Relaxed structures: R-3 MgPdF6(0001) on P3121 AlAsO4(0001)

4 cells of MgPdF6(0001) on 4 of AlAsO4(0001), with [2-1-10] along [11-20]; the film is strained by +2.1% and +2.1% in the plane and −2.4% along its normal. The learned potential PET-MAD placed the film on the substrate, for up to three pairs of terminations. DFT then relaxed up to 6 Å on each side of the interface, with the rest of the substrate held and the rest of the film rigid, and the same atoms of each slab alone.

The interface (20 Al, 20 As, 96 F, 16 Mg, 80 O and 16 Pd atoms), relaxed in r2SCAN+rVV10:
248
Lattice="9.917 0 0 -4.9585 8.5884 0 0 0 50.4" pbc="T T F"
O 3.494 8.47 7.574
O -2.059 8.518 7.847
O 1.293 5.022 7.854
O -1.445 3.901 7.971
O 5.781 4.18 8.015
Al 4.256 1.014 8.053
O 5.675 0.034 8.286
Al -2.66 5.194 8.355
As 0.023 4.566 8.718
As 7.442 0.261 8.753
O 3.868 2.511 8.931
O -3.512 6.684 9.061
As 4.735 3.927 9.343
As -2.834 8.201 9.369
O -1.172 5.629 9.544
O 7.306 1.677 9.617
O 3.72 5.197 9.707
O 1.161 0.906 9.757
O 0.611 3.686 10.076
O 2.937 7.861 10.142
O -1.623 8.152 10.515
O 5.757 3.74 10.625
Al 1.283 2.336 10.92
Al 3.776 6.564 10.915
Al 6.499 2.178 11.047
Al -1.051 6.541 11.046
O 2.931 2.506 11.579
O 0.546 6.844 11.586
O 5.448 6.797 11.568
O 7.91 2.769 11.801
O 5.39 1.584 12.313
O 0.441 1.688 12.322
O 2.933 5.977 12.349
O -2.026 5.998 12.389
As -1.114 1.929 12.909
As 3.845 1.929 12.909
As -3.593 6.223 12.909
As 1.366 6.223 12.909
O 3.237 0.441 13.402
O 8.195 0.441 13.402
O 0.758 4.735 13.402
O 5.716 4.735 13.402
O -1.241 2.978 14.223
O 3.717 2.978 14.223
O -3.72 7.272 14.223
O 1.238 7.272 14.223
Al 2.241 0 14.777
Al 7.199 0 14.777
Al -0.239 4.294 14.777
Al 4.72 4.294 14.777
O 1.238 1.317 15.331
O 6.197 1.317 15.331
O -1.241 5.611 15.331
O 3.717 5.611 15.331
O 0.758 3.853 16.152
O 5.716 3.853 16.152
O -1.722 8.147 16.152
O 3.237 8.147 16.152
As 1.366 2.365 16.645
As 6.324 2.365 16.645
As -1.114 6.66 16.645
As 3.845 6.66 16.645
O 2.958 2.583 17.138
O 7.917 2.583 17.138
O 0.479 6.877 17.138
O 5.437 6.877 17.138
O 0.521 1.73 17.959
O 5.48 1.73 17.959
O -1.958 6.025 17.959
O 3 6.025 17.959
Al -1.12 1.94 18.513
Al 3.838 1.94 18.513
Al -3.6 6.235 18.513
Al 1.359 6.235 18.513
O 3.199 0.414 19.066
O 8.158 0.414 19.066
O 0.72 4.708 19.066
O 5.679 4.708 19.066
O -1.236 3.024 19.887
O 3.722 3.024 19.887
O -3.716 7.318 19.887
O 1.243 7.318 19.887
As -0.226 4.265 20.387
As 4.739 4.261 20.397
As -2.705 8.559 20.387
As 2.26 8.556 20.396
O 1.261 1.208 20.921
O -1.218 5.502 20.921
O 6.241 1.208 20.952
O 3.761 5.502 20.952
O 0.801 3.845 21.641
O -1.678 8.139 21.641
O 5.743 3.83 21.666
O 3.264 8.124 21.666
Al 1.481 2.353 22.232
Al -0.998 6.647 22.232
Al 6.41 2.339 22.29
Al 3.93 6.633 22.29
O 3.167 2.408 22.667
O 8.093 2.558 22.716
O 0.688 6.703 22.667
O 5.613 6.853 22.717
O 0.656 1.965 23.732
O -1.823 6.259 23.733
O 5.559 1.855 23.765
O 3.079 6.149 23.765
As -0.978 2.141 24.114
As 3.931 2.124 24.142
As -3.458 6.436 24.114
As 1.452 6.418 24.142
O 8.425 0.733 24.793
O 5.946 5.027 24.793
O 3.354 0.71 24.871
O 0.875 5.005 24.871
O -1.206 3.408 25.199
O 3.639 3.365 25.174
O -3.686 7.702 25.199
O 1.16 7.66 25.174
Al 2.209 0.259 26.119
Mg 7.123 0.363 26.137
Al -0.27 4.554 26.119
Mg 4.643 4.657 26.137
F 2.749 1.734 27.141
F 0.271 6.028 27.14
F 5.672 3.306 27.19
F 0.589 3.359 27.157
F 3.193 7.6 27.19
F -1.89 7.653 27.156
F 0.717 0.36 27.256
F 5.503 0.359 27.335
F 7.878 1.837 27.276
F -1.762 4.655 27.258
F 3.024 4.654 27.336
F 5.398 6.131 27.276
Pd 2.183 3.235 28.306
Pd 7.215 3.285 28.323
Pd -0.297 7.528 28.305
Pd 4.736 7.579 28.323
F 4.002 0.334 29.445
F 8.962 0.398 29.411
F 1.345 1.913 29.406
F 6.347 2.002 29.432
F 3.764 3.115 29.383
F 1.522 4.629 29.444
F 6.483 4.691 29.411
F -1.135 6.207 29.406
F 3.868 6.296 29.431
F 1.285 7.409 29.382
F -1.143 3.212 29.45
F -3.622 7.506 29.45
Mg -0.26 1.834 30.57
Mg 4.71 1.826 30.558
Mg -2.739 6.128 30.57
Mg 2.231 6.12 30.558
F 0.66 0.468 31.686
F 5.628 0.464 31.669
F 3.068 1.714 31.674
F 8.021 1.723 31.685
F 0.475 3.302 31.688
F 5.423 3.308 31.672
F -1.819 4.762 31.686
F 3.149 4.759 31.669
F 0.589 6.008 31.674
F 5.542 6.017 31.686
F -2.004 7.596 31.688
F 2.944 7.602 31.672
Pd 2.226 0.398 32.781
Pd 7.185 0.398 32.781
Pd -0.253 4.693 32.781
Pd 4.706 4.693 32.781
F 3.803 0.347 33.874
F 8.761 0.347 33.874
F 1.483 1.79 33.873
F 6.441 1.79 33.873
F -1.084 3.353 33.877
F 3.875 3.353 33.877
F 1.323 4.641 33.874
F 6.282 4.641 33.874
F -0.996 6.084 33.873
F 3.962 6.084 33.873
F -3.563 7.647 33.877
F 1.396 7.647 33.877
Mg 2.227 3.261 34.981
Mg 7.186 3.261 34.981
Mg -0.252 7.555 34.981
Mg 4.707 7.555 34.981
F 0.489 0.439 36.084
F 5.447 0.439 36.084
F 3.129 1.883 36.087
F 8.088 1.883 36.087
F 0.58 3.169 36.086
F 5.539 3.169 36.086
F -1.99 4.733 36.084
F 2.968 4.733 36.084
F 0.65 6.177 36.087
F 5.608 6.177 36.087
F -1.899 7.464 36.086
F 3.06 7.464 36.086
Pd -0.253 1.83 37.18
Pd 4.706 1.83 37.18
Pd -2.732 6.124 37.18
Pd 2.226 6.124 37.18
F 3.875 0.49 38.275
F 8.833 0.49 38.275
F 1.324 1.778 38.273
F 6.282 1.778 38.273
F -0.996 3.222 38.272
F 3.962 3.222 38.272
F 1.395 4.784 38.275
F 6.354 4.784 38.275
F -1.156 6.072 38.273
F 3.803 6.072 38.273
F -3.476 7.516 38.272
F 1.483 7.516 38.272
Mg 2.208 0.379 39.339
Mg -0.272 4.673 39.339
Mg 7.212 0.426 39.374
Mg 4.733 4.72 39.374
F 0.628 0.35 40.489
F 7.881 1.87 40.503
F 0.622 3.301 40.47
F -1.851 4.644 40.489
F 5.402 6.164 40.503
F -1.857 7.595 40.47
F 5.499 0.389 40.613
F 3.042 1.807 40.599
F 5.495 3.297 40.621
F 3.02 4.683 40.613
F 0.563 6.101 40.599
F 3.015 7.591 40.621
Pd 2.114 3.191 41.662
Pd 7.274 3.346 41.663
Pd -0.365 7.485 41.662
Pd 4.795 7.64 41.663
Mg 4.753 1.845 41.786
Mg 2.274 6.14 41.786
F 3.934 0.321 42.72
F 9.028 0.387 42.727
F 1.327 1.894 42.701
F -1.11 3.28 42.674
F 1.455 4.615 42.72
F 6.549 4.682 42.727
F -1.153 6.188 42.701
F -3.59 7.574 42.674
F 6.386 2.041 42.763
F 3.668 3.107 42.776
F 3.906 6.335 42.763
F 1.189 7.401 42.776

The strained slab of R-3 MgPdF6(0001) alone (96 F, 16 Mg and 16 Pd atoms), relaxed in r2SCAN+rVV10:
128
Lattice="9.917 0 0 -4.9585 8.5884 0 0 0 28.8" pbc="T T F"
F 5.478 0.188 6.624
F 5.773 3.417 6.597
F 2.999 4.482 6.624
F 3.294 7.711 6.597
F 0.671 0.338 6.723
F 2.845 1.84 6.664
F 7.989 1.914 6.688
F -1.808 4.632 6.723
F 0.367 6.135 6.664
F 5.509 6.208 6.688
F 0.58 3.21 6.751
F -1.9 7.505 6.751
Mg 7.137 0.376 7.562
Mg 4.658 4.671 7.562
Pd 2.132 3.173 7.735
Pd 7.304 3.33 7.737
Pd -0.347 7.467 7.736
Pd 4.824 7.624 7.737
F 3.923 3.229 8.749
F 1.444 7.523 8.749
F 8.852 0.416 8.789
F 6.386 1.832 8.761
F 6.373 4.711 8.789
F 3.907 6.127 8.761
F 3.985 0.34 8.909
F 1.369 1.869 8.923
F -1.138 3.228 8.949
F 1.505 4.634 8.908
F -1.11 6.163 8.923
F -3.617 7.523 8.949
Mg 4.672 1.794 9.961
Mg -0.221 1.851 10.016
Mg -2.7 6.145 10.016
Mg 2.192 6.088 9.96
F 0.645 0.454 11.13
F 5.636 0.464 11.092
F 3.071 1.732 11.127
F 8.024 1.706 11.091
F 0.495 3.298 11.139
F 5.417 3.297 11.08
F -1.834 4.749 11.13
F 3.157 4.758 11.092
F 0.591 6.027 11.127
F 5.544 6 11.091
F -1.984 7.592 11.139
F 2.937 7.591 11.08
Pd 2.229 0.394 12.209
Pd 7.188 0.394 12.209
Pd -0.25 4.688 12.209
Pd 4.708 4.688 12.209
F 3.805 0.342 13.302
F 8.764 0.342 13.302
F 1.485 1.786 13.301
F 6.444 1.786 13.301
F -1.081 3.348 13.304
F 3.877 3.348 13.304
F 1.326 4.636 13.302
F 6.285 4.636 13.302
F -0.994 6.08 13.301
F 3.965 6.08 13.301
F -3.56 7.643 13.304
F 1.398 7.643 13.304
Mg 2.23 3.256 14.408
Mg 7.189 3.256 14.408
Mg -0.249 7.55 14.408
Mg 4.709 7.55 14.408
F 0.491 0.435 15.511
F 5.45 0.435 15.511
F 3.132 1.878 15.514
F 8.09 1.878 15.514
F 0.583 3.165 15.513
F 5.542 3.165 15.513
F -1.988 4.729 15.511
F 2.971 4.729 15.511
F 0.653 6.172 15.514
F 5.611 6.172 15.514
F -1.896 7.459 15.513
F 3.062 7.459 15.513
Pd -0.25 1.825 16.607
Pd 4.708 1.825 16.607
Pd -2.729 6.12 16.607
Pd 2.229 6.12 16.607
F 3.878 0.486 17.703
F 8.836 0.486 17.703
F 1.326 1.774 17.7
F 6.285 1.774 17.7
F -0.994 3.217 17.699
F 3.965 3.217 17.699
F 1.398 4.78 17.703
F 6.357 4.78 17.703
F -1.153 6.068 17.7
F 3.805 6.068 17.7
F -3.473 7.511 17.699
F 1.485 7.511 17.699
Mg 2.21 0.374 18.766
Mg 7.215 0.421 18.801
Mg -0.269 4.668 18.766
Mg 4.736 4.716 18.801
F 0.631 0.346 19.916
F 7.884 1.865 19.93
F 0.625 3.296 19.897
F -1.848 4.64 19.916
F 5.405 6.159 19.93
F -1.855 7.591 19.897
F 5.502 0.385 20.041
F 3.045 1.802 20.026
F 5.497 3.292 20.048
F 3.023 4.679 20.041
F 0.566 6.096 20.026
F 3.018 7.586 20.048
Pd 2.117 3.186 21.09
Pd 7.277 3.341 21.09
Pd -0.363 7.48 21.09
Pd 4.798 7.636 21.09
Mg 4.756 1.841 21.213
Mg 2.277 6.135 21.213
F 3.937 0.316 22.148
F 1.329 1.89 22.129
F -1.108 3.275 22.101
F 1.458 4.61 22.148
F -1.15 6.184 22.129
F -3.587 7.569 22.101
F 9.031 0.383 22.154
F 6.388 2.036 22.191
F 3.671 3.102 22.203
F 6.552 4.677 22.154
F 3.909 6.331 22.191
F 1.192 7.397 22.203
